Relaxed surfaces of GeGaCu6 (P4/mmm)

Miller indices refer to the conventional cell with roughly a = 3.7 Å, c = 7.3 Å. A slab's termination, or an adsorbate's site, needn't be the most stable one. Unless it was free, the lattice is the bulk crystal's, which may come from another functional.

A (112) slab (30 Cu, 5 Ga and 5 Ge atoms), relaxed in r2SCAN:
40
Lattice="5.1677 0 0 0 8.9755 0 0 0 22.5933" pbc="T T F"
Ga 2.584 1.528 6.914
Ge 0 6.034 6.88
Cu 0 1.541 7.134
Cu 1.275 3.764 7.099
Cu 3.893 3.764 7.099
Cu 2.584 6.048 7.085
Cu 1.304 8.257 7.113
Cu 3.864 8.257 7.113
Ge 2.584 4.526 9.116
Ga 0 0.03 9.163
Cu 2.584 0.04 9.212
Cu 1.298 2.277 9.216
Cu 3.869 2.277 9.216
Cu 0 4.55 9.183
Cu 1.278 6.757 9.196
Cu 3.89 6.757 9.196
Cu 1.292 0.778 11.303
Cu 3.875 0.778 11.303
Ge 0 3.025 11.297
Cu 2.584 3.025 11.297
Cu 1.292 5.271 11.29
Cu 3.875 5.271 11.29
Cu 0 7.512 11.297
Ga 2.584 7.512 11.297
Cu 0 1.499 13.411
Cu 1.298 3.773 13.377
Cu 3.869 3.773 13.377
Ga 0 6.02 13.43
Cu 2.584 6.009 13.382
Cu 1.278 8.267 13.398
Cu 3.89 8.267 13.398
Ge 2.584 1.524 13.477
Cu 2.584 0.002 15.508
Cu 1.275 2.286 15.495
Cu 3.893 2.286 15.495
Cu 0 4.508 15.459
Cu 1.304 6.768 15.481
Cu 3.864 6.768 15.481
Ge 0 0.015 15.713
Ga 2.584 4.522 15.679

A (113) slab (72 Cu, 12 Ga and 12 Ge atoms), relaxed in r2SCAN:
96
Lattice="5.1677 0 0 0 21.3486 0 0 0 24.7983" pbc="T T F"
Ge 0 0.568 7.132
Cu 2.584 0.454 7.298
Cu 1.32 2.582 7.594
Cu 3.848 2.582 7.594
Cu 1.259 13.173 7.747
Cu 3.908 13.173 7.747
Ga 2.584 4.722 7.807
Ga 0 15.319 7.781
Cu 2.584 15.27 8.045
Cu 0 4.651 8.074
Cu 1.276 6.771 8.428
Cu 3.891 6.771 8.428
Cu 1.299 17.391 8.408
Cu 3.868 17.391 8.408
Ge 0 8.938 8.636
Ge 2.584 19.529 8.574
Cu 0 19.61 8.714
Cu 2.584 8.936 8.84
Cu 1.279 11.046 9.217
Cu 3.888 11.046 9.217
Cu 1.277 0.344 9.368
Cu 3.89 0.344 9.368
Ga 0 2.556 9.718
Cu 2.584 2.556 9.803
Ga 2.584 13.196 9.778
Cu 0 13.209 9.868
Cu 1.304 4.746 10.228
Cu 3.863 4.746 10.228
Cu 1.278 15.411 10.206
Cu 3.889 15.411 10.206
Ge 0 17.648 10.543
Cu 0 6.963 10.625
Ge 2.584 6.975 10.559
Cu 2.584 17.603 10.634
Cu 1.27 9.15 11.035
Cu 3.898 9.15 11.035
Cu 1.308 19.778 11.015
Cu 3.86 19.778 11.015
Cu 0 0.648 11.55
Ga 0 11.309 11.524
Cu 2.584 11.311 11.496
Ga 2.584 0.636 11.55
Cu 1.292 2.83 11.975
Cu 3.876 2.83 11.975
Cu 1.297 13.505 11.999
Cu 3.871 13.505 11.999
Cu 2.584 5.042 12.409
Ge 0 5.051 12.405
Cu 0 15.723 12.39
Ge 2.584 15.714 12.393
Cu 1.287 7.259 12.8
Cu 3.881 7.259 12.8
Cu 1.292 17.934 12.824
Cu 3.876 17.934 12.824
Ga 0 20.129 13.248
Cu 2.584 20.117 13.249
Cu 0 9.454 13.302
Ga 2.584 9.456 13.274
Cu 1.276 0.986 13.784
Cu 3.892 0.986 13.784
Cu 1.314 11.614 13.763
Cu 3.854 11.614 13.763
Cu 0 3.161 14.165
Ge 0 13.79 14.239
Cu 2.584 13.802 14.174
Ge 2.584 3.116 14.256
Cu 1.305 5.353 14.592
Cu 3.862 5.353 14.592
Cu 1.279 16.019 14.571
Cu 3.888 16.019 14.571
Cu 2.584 7.555 14.93
Ga 0 7.568 15.02
Cu 0 18.209 14.996
Ga 2.584 18.208 15.08
Cu 1.306 20.421 15.431
Cu 3.861 20.421 15.431
Cu 1.304 9.718 15.581
Cu 3.863 9.718 15.581
Cu 0 11.828 15.958
Cu 2.584 1.155 16.085
Ge 0 1.236 16.224
Ge 2.584 11.827 16.162
Cu 1.285 3.373 16.39
Cu 3.883 3.373 16.39
Cu 1.307 13.993 16.37
Cu 3.86 13.993 16.37
Cu 2.584 16.113 16.725
Cu 0 5.494 16.753
Ga 2.584 5.445 17.017
Ga 0 16.042 16.991
Cu 1.325 7.591 17.052
Cu 3.843 7.591 17.052
Cu 1.264 18.182 17.204
Cu 3.904 18.182 17.204
Cu 0 20.311 17.5
Ge 2.584 20.196 17.666

A (111) slab (60 Cu, 10 Ga and 10 Ge atoms), relaxed in r2SCAN:
80
Lattice="5.1677 0 0 0 15.5602 0 0 0 26.326" pbc="T T F"
Ga 0 3.268 7.114
Cu 2.584 3.344 7.23
Cu 1.299 1.232 7.786
Cu 3.869 1.232 7.786
Cu 1.316 8.929 7.882
Cu 3.852 8.929 7.882
Ge 0 6.845 8.055
Ge 2.584 14.657 8.098
Cu 2.584 6.822 8.208
Cu 0 14.732 8.314
Cu 1.264 4.756 8.822
Cu 3.904 4.756 8.822
Cu 1.32 12.625 8.893
Cu 3.847 12.625 8.893
Ga 0 10.517 9.276
Cu 2.584 10.458 9.426
Cu 0 2.586 9.622
Ga 2.584 2.604 9.567
Cu 1.31 0.436 10.182
Cu 3.858 0.436 10.182
Cu 1.284 8.21 10.171
Cu 3.883 8.21 10.171
Ge 2.584 6.04 10.648
Cu 0 6.077 10.641
Ge 0 13.848 10.698
Cu 2.584 13.875 10.745
Cu 1.29 11.689 11.307
Cu 3.878 11.689 11.307
Cu 1.292 3.92 11.357
Cu 3.876 3.92 11.357
Ga 2.584 9.538 11.89
Cu 0 9.559 11.883
Ga 0 1.734 12.011
Cu 2.584 1.753 12.007
Cu 1.289 7.351 12.534
Cu 3.879 7.351 12.534
Cu 1.295 15.148 12.597
Cu 3.872 15.148 12.597
Ge 0 5.206 13.163
Cu 2.584 5.206 13.163
Cu 0 12.986 13.163
Ge 2.584 12.986 13.163
Cu 1.295 10.824 13.729
Cu 3.872 10.824 13.729
Cu 1.289 3.06 13.792
Cu 3.879 3.06 13.792
Ga 0 8.677 14.315
Cu 2.584 8.658 14.319
Cu 0 0.852 14.443
Ga 2.584 0.874 14.436
Cu 1.292 6.492 14.969
Cu 3.876 6.492 14.969
Cu 1.29 14.282 15.019
Cu 3.878 14.282 15.019
Ge 0 12.124 15.628
Cu 2.584 12.096 15.582
Cu 0 4.335 15.685
Ge 2.584 4.372 15.678
Cu 1.31 9.976 16.144
Cu 3.858 9.976 16.144
Cu 1.284 2.201 16.155
Cu 3.883 2.201 16.155
Cu 0 7.825 16.704
Ga 2.584 7.808 16.759
Cu 2.584 15.513 16.9
Ga 0 15.455 17.05
Cu 1.32 13.346 17.433
Cu 3.847 13.346 17.433
Cu 1.264 5.655 17.504
Cu 3.904 5.655 17.504
Cu 0 11.239 18.012
Cu 2.584 3.59 18.118
Ge 2.584 11.314 18.229
Ge 0 3.567 18.271
Cu 1.316 1.482 18.444
Cu 3.852 1.482 18.444
Cu 1.299 9.179 18.54
Cu 3.869 9.179 18.54
Cu 2.584 7.068 19.096
Ga 0 7.143 19.212

A (001) slab (12 Cu, 2 Ga and 2 Ge atoms), relaxed in r2SCAN with the first 8 atoms held:
16
Lattice="3.6541 0 0 0 3.6541 0 0 0 26.9799" pbc="T T F"
Cu 1.827 0 10.734
Cu 0 1.827 10.734
Ge 0 0 12.571
Cu 1.827 1.827 12.571
Cu 1.827 0 14.408
Cu 0 1.827 14.408
Ga 0 0 16.241
Cu 1.827 1.827 16.241
Cu 1.827 0 7.193
Cu 0 1.827 7.193
Ga 0 0 8.89
Cu 1.827 1.827 8.949
Cu 1.827 0 18.064
Cu 0 1.827 18.064
Cu 1.827 1.827 19.803
Ge 0 0 19.983
